Relaxed structures from a DFT study of interstitial S inside the layer in free-standing monolayer 2H-MoS2

They can include metastable forms and reference structures, such as a clean host or a free molecule. Learned potentials proposed many of the starting structures, and made any amorphous part.

A slab (Mo81S163, charge -2, net moment 2 μB), relaxed in r2SCAN+rVV10:
244
Lattice="28.5506 0 0 -14.2753 24.7256 0 0 0 19" pbc="T T F"
S 12.69 22.734 7.293
S 12.689 24.628 7.881
S 0.081 2.051 8.333
S 25.298 2.051 8.333
S 10.99 20.82 8.294
S 14.389 20.82 8.294
S -12.645 23.818 8.273
S 9.472 23.818 8.273
S 3.206 1.89 8.415
S 22.172 1.89 8.416
S -11.048 21.004 8.37
S -7.898 21.037 8.45
S 7.876 21.004 8.37
S -9.475 23.811 8.396
S 6.303 23.81 8.397
S 9.529 1.841 8.515
S 12.689 1.838 8.528
S 15.85 1.841 8.515
S 6.368 1.854 8.475
S 19.011 1.854 8.475
S 4.775 4.621 8.515
S 7.941 4.598 8.54
S 17.437 4.597 8.54
S 20.603 4.621 8.515
S -1.586 4.697 8.456
S 1.615 4.677 8.483
S 23.764 4.677 8.483
S -3.179 7.39 8.541
S 0.007 7.39 8.541
S -7.919 15.54 8.548
S 4.748 15.54 8.549
S 7.915 15.513 8.544
S 11.096 15.499 8.545
S 14.283 15.499 8.545
S 17.464 15.513 8.543
S 9.475 18.203 8.457
S 12.689 18.19 8.455
S 15.904 18.203 8.456
S -9.489 18.265 8.481
S -6.327 18.29 8.512
S -3.166 18.301 8.53
S -0.005 18.301 8.531
S 3.156 18.29 8.512
S 6.317 18.265 8.482
S -4.743 21.05 8.498
S 1.571 21.05 8.498
S 4.726 21.037 8.451
S -1.586 21.053 8.513
S -6.322 23.809 8.472
S -3.165 23.808 8.507
S -0.007 23.808 8.507
S 3.15 23.809 8.473
S 11.107 4.588 8.555
S 14.272 4.588 8.555
S 6.352 7.345 8.57
S 9.521 7.332 8.581
S 12.689 7.327 8.585
S 15.858 7.331 8.581
S 19.026 7.345 8.57
S 3.185 7.371 8.556
S 22.194 7.371 8.556
S -4.762 10.099 8.577
S -1.586 10.106 8.574
S 1.59 10.099 8.578
S 4.762 10.084 8.585
S 7.932 10.068 8.593
S 11.103 10.06 8.598
S 14.275 10.06 8.597
S 17.446 10.068 8.592
S 20.617 10.084 8.585
S -6.342 12.818 8.578
S -3.172 12.828 8.577
S 0 12.828 8.578
S 3.17 12.818 8.579
S 6.34 12.801 8.582
S 9.513 12.788 8.586
S 12.689 12.784 8.588
S 15.865 12.788 8.585
S 19.039 12.801 8.581
S -4.752 15.556 8.555
S -1.586 15.561 8.559
S 1.58 15.556 8.556
Mo 0.044 0.119 9.739
Mo 25.335 0.119 9.74
Mo 12.689 21.777 9.651
Mo 9.525 21.955 9.825
Mo 15.854 21.955 9.825
Mo 3.171 0.001 9.901
Mo 22.207 0.001 9.901
Mo -1.586 2.81 9.922
Mo 6.343 -0.002 9.999
Mo 19.035 -0.002 9.999
Mo 1.609 2.805 9.978
Mo 4.764 2.752 10.021
Mo 20.614 2.752 10.021
Mo 23.77 2.805 9.979
Mo 11.074 19.147 9.969
Mo 14.305 19.147 9.969
Mo -7.928 19.226 10.034
Mo 4.756 19.226 10.035
Mo 7.923 19.209 9.99
Mo 17.456 19.209 9.989
Mo -9.517 21.972 9.952
Mo -6.345 21.975 10.026
Mo 3.174 21.975 10.027
Mo 6.345 21.972 9.953
Mo 7.932 2.744 10.064
Mo 11.103 2.741 10.088
Mo 14.275 2.741 10.088
Mo 17.446 2.744 10.064
Mo -3.178 5.533 10.052
Mo 0.006 5.533 10.052
Mo 3.182 5.52 10.079
Mo 6.348 5.496 10.098
Mo 9.518 5.488 10.115
Mo 12.689 5.485 10.122
Mo 15.861 5.488 10.115
Mo 19.03 5.496 10.098
Mo 22.196 5.52 10.079
Mo 4.763 8.25 10.13
Mo 7.932 8.236 10.139
Mo 11.103 8.229 10.146
Mo 14.275 8.229 10.146
Mo 17.447 8.236 10.139
Mo 20.616 8.25 10.129
Mo -4.763 8.262 10.118
Mo -1.586 8.267 10.11
Mo 1.59 8.262 10.118
Mo -6.345 10.997 10.139
Mo -3.173 11.004 10.135
Mo 0.001 11.004 10.135
Mo 3.173 10.997 10.14
Mo 6.344 10.984 10.146
Mo 19.035 10.984 10.145
Mo -7.928 13.733 10.128
Mo -4.758 13.742 10.128
Mo -1.586 13.745 10.129
Mo 1.586 13.742 10.129
Mo 4.756 13.733 10.128
Mo 7.924 13.717 10.13
Mo 11.1 13.708 10.133
Mo 14.279 13.708 10.132
Mo 17.455 13.717 10.13
Mo 9.503 16.443 10.078
Mo 12.689 16.437 10.075
Mo 15.876 16.443 10.077
Mo -9.51 16.471 10.081
Mo -6.342 16.483 10.094
Mo -3.172 16.487 10.105
Mo 0 16.487 10.105
Mo 3.17 16.483 10.095
Mo 6.338 16.471 10.082
Mo -4.758 19.231 10.068
Mo -1.586 19.232 10.08
Mo 1.586 19.231 10.068
Mo -3.173 21.976 10.06
Mo 0.001 21.976 10.061
Mo -4.76 24.722 10.052
Mo -1.586 24.722 10.069
Mo 1.587 24.722 10.052
Mo 9.515 10.973 10.151
Mo 12.689 10.969 10.153
Mo 15.863 10.973 10.151
S 12.689 23.743 11.063
S -0.014 1.808 11.438
S 25.393 1.808 11.438
S 11.138 21.085 11.369
S 14.241 21.084 11.368
S -12.763 23.814 11.362
S 9.591 23.814 11.362
S 3.152 1.791 11.515
S 22.227 1.791 11.516
S -11.159 21.098 11.465
S 7.988 21.098 11.466
S -9.566 23.804 11.499
S 6.394 23.805 11.5
S 6.324 1.806 11.581
S 9.505 1.812 11.622
S 12.689 1.814 11.636
S 15.873 1.812 11.623
S 19.055 1.806 11.582
S 4.751 4.55 11.62
S 20.628 4.55 11.62
S -1.586 4.559 11.562
S 1.582 4.572 11.597
S 7.923 4.552 11.647
S 17.456 4.552 11.647
S 23.797 4.572 11.597
S -9.53 18.342 11.588
S -6.358 18.337 11.619
S -3.177 18.334 11.639
S 0.005 18.334 11.639
S 3.186 18.337 11.62
S 6.358 18.342 11.589
S 9.505 18.324 11.573
S 12.689 18.322 11.562
S 15.874 18.324 11.573
S -7.966 21.08 11.555
S -4.775 21.073 11.605
S -1.586 21.072 11.621
S 1.603 21.073 11.606
S 4.794 21.08 11.556
S -6.372 23.805 11.578
S -3.181 23.805 11.614
S 0.009 23.805 11.615
S 3.2 23.805 11.579
S 11.1 4.554 11.663
S 14.279 4.554 11.664
S -3.17 7.323 11.651
S -0.002 7.322 11.651
S 3.171 7.321 11.667
S 6.341 7.306 11.679
S 9.514 7.303 11.689
S 12.689 7.302 11.694
S 15.865 7.303 11.689
S 19.038 7.307 11.678
S 22.207 7.321 11.666
S -4.756 10.078 11.688
S -1.586 10.08 11.684
S 1.584 10.078 11.688
S 4.755 10.071 11.696
S 7.926 10.06 11.702
S 11.101 10.055 11.707
S 14.278 10.055 11.707
S 17.452 10.06 11.702
S 20.623 10.071 11.695
S -6.342 12.832 11.689
S -3.172 12.835 11.687
S 0 12.835 11.688
S 3.17 12.832 11.689
S 6.338 12.822 11.693
S 9.511 12.813 11.695
S 12.689 12.81 11.696
S 15.868 12.813 11.695
S 19.041 12.822 11.692
S -7.931 15.586 11.657
S -4.761 15.588 11.665
S -1.586 15.588 11.669
S 1.589 15.588 11.666
S 4.759 15.586 11.658
S 7.921 15.572 11.655
S 11.098 15.566 11.653
S 14.28 15.566 11.652
S 17.458 15.572 11.654
